Relaxed structures: PbZn2PAs

In PbZn2PAs, every Pb atom was replaced by Ge, Cd, Sn or Hg. Each began in the structure of PbZn2PAs, and the atoms and the lattice relaxed within its symmetry.

CdZn2PAs (P4mm), held on the lattice of PbZn2PAs, relaxed in PBE (VASP):
{"group": "P4mm", "cell": {"a": 4.151, "c": 7.014}, "sites": [["As", "1b", 0.5, 0.5, 0.3682], ["Cd", "1b", 0.5, 0.5, 0.974], ["P", "1a", 0, 0, 0.8049], ["Zn", "2c", 0, 0.5, 0.5766]]}
